Relaxed crystal structures

RbIn (R-3m), relaxed in r2SCAN+rVV10:
{"group": "R-3m", "cell": {"a": 5.043, "c": 28.456}, "sites": [["Rb", "6c", 0, 0, 0.0878], ["In", "6c", 0, 0, 0.3333]]}

RbIn (P4/nmm), relaxed in r2SCAN+rVV10:
{"group": "P4/nmm", "origin": 2, "cell": {"a": 4.055, "c": 11.009}, "sites": [["Rb", "2c", 0.25, 0.25, 0.2932], ["In", "2c", 0.25, 0.25, 0.9386]]}
